Relaxed crystal structures

Mg14MnIn (P-6m2), relaxed in r2SCAN:
{"group": "P-6m2", "cell": {"a": 6.312, "c": 10.162}, "sites": [["Mn", "1a", 0, 0, 0], ["In", "1b", 0, 0, 0.5], ["Mg", "3j", 0.4999, 0.5001, 0], ["Mg", "3k", 0.5005, 0.4995, 0.5], ["Mg", "2i", "2/3", "1/3", 0.2491], ["Mg", "6n", 0.1645, 0.8355, 0.2454]]}
